Relaxed crystal structures

CaNb2O4 (Pmma), relaxed in r2SCAN:
{"group": "Pmma", "cell": {"a": 11.647, "b": 2.997, "c": 5.008}, "sites": [["Ca", "2a", 0, 0, 0], ["Nb", "2e", 0.25, 0, 0.6643], ["Nb", "2f", 0.25, 0.5, 0.1717], ["O", "4i", 0.1402, 0, 0.331], ["O", "4j", 0.1364, 0.5, 0.8374]]}
